Relaxed surfaces of La3Ni2Sn3 (Cmcm)

Miller indices refer to the conventional cell with roughly a = 4.6 Å, b = 11.3 Å, c = 15.6 Å. A slab's termination, or an adsorbate's site, needn't be the most stable one. Unless it was free, the lattice is the bulk crystal's, which may come from another functional.

A (100) slab with La8Sn2 beyond the crystal's formula (La32Ni16Sn26), relaxed in r2SCAN:
74
Lattice="11.3015 0 0 0 15.5703 0 0 0 27.0807" pbc="T T F"
Sn 1.687 0.388 8.087
La 4.672 1.645 8.127
La 4.62 6.38 8.237
La 6.748 13.887 8.33
La 1.546 3.747 8.381
Sn 7.393 7.165 9.817
Sn 8.061 11.539 9.76
Sn 7.364 0.805 10.027
Sn 3.786 14.789 9.998
Ni 2.35 5.994 10.085
Sn 3.403 8.435 10.129
Ni 2.497 1.752 10.2
Sn 4.06 3.94 10.205
La 0.286 9.56 10.228
La 10.505 1.571 10.301
La 7.37 3.989 10.26
La 10.467 6.205 10.262
La 0.48 13.822 10.32
La 3.9 11.587 10.41
Ni 8.606 14.058 10.448
Ni 8.944 9.235 10.507
La 6.542 9.443 12.051
Ni 8.203 6.144 12.215
La 6.456 13.815 12.198
La 4.834 1.593 12.312
Ni 8.218 1.731 12.332
La 4.851 6.261 12.261
Sn 9.746 3.945 12.45
Sn 1.543 7.176 12.38
Ni 3.067 13.861 12.351
Sn 1.62 0.606 12.476
La 1.673 3.872 12.496
Ni 3.143 9.4 12.498
Sn 1.559 11.587 12.479
Sn 9.69 15.024 12.641
Sn 9.753 8.328 12.72
La 9.622 11.711 12.654
Sn 7.262 0.547 14.44
La 7.33 3.859 14.427
Sn 7.199 7.243 14.361
Sn 4.091 3.983 14.601
Ni 2.508 6.171 14.583
Sn 7.206 11.625 14.631
La 3.977 11.698 14.584
Sn 4.031 14.965 14.604
Ni 2.584 1.709 14.73
Sn 4.107 8.394 14.701
Ni 8.735 13.839 14.749
La 0.8 9.309 14.82
La 0.817 13.977 14.769
La 10.496 1.755 14.883
Ni 8.75 9.427 14.866
La 10.41 6.127 15.029
Ni 8.347 1.513 16.632
Ni 8.009 6.335 16.573
La 1.751 3.984 16.671
La 5.171 1.748 16.761
La 6.486 9.365 16.818
La 9.582 11.582 16.821
La 6.447 14 16.779
La 5.365 6.011 16.853
Sn 1.59 11.631 16.875
Ni 3.154 13.818 16.881
Sn 2.247 7.135 16.951
Ni 3.301 9.576 16.996
Sn 1.865 0.781 17.082
Sn 9.588 14.765 17.054
Sn 8.891 4.031 17.32
Sn 9.559 8.406 17.264
La 4.105 11.823 18.699
La 10.204 1.683 18.75
La 1.031 9.19 18.843
La 0.979 13.925 18.953
Sn 3.963 15.182 18.994
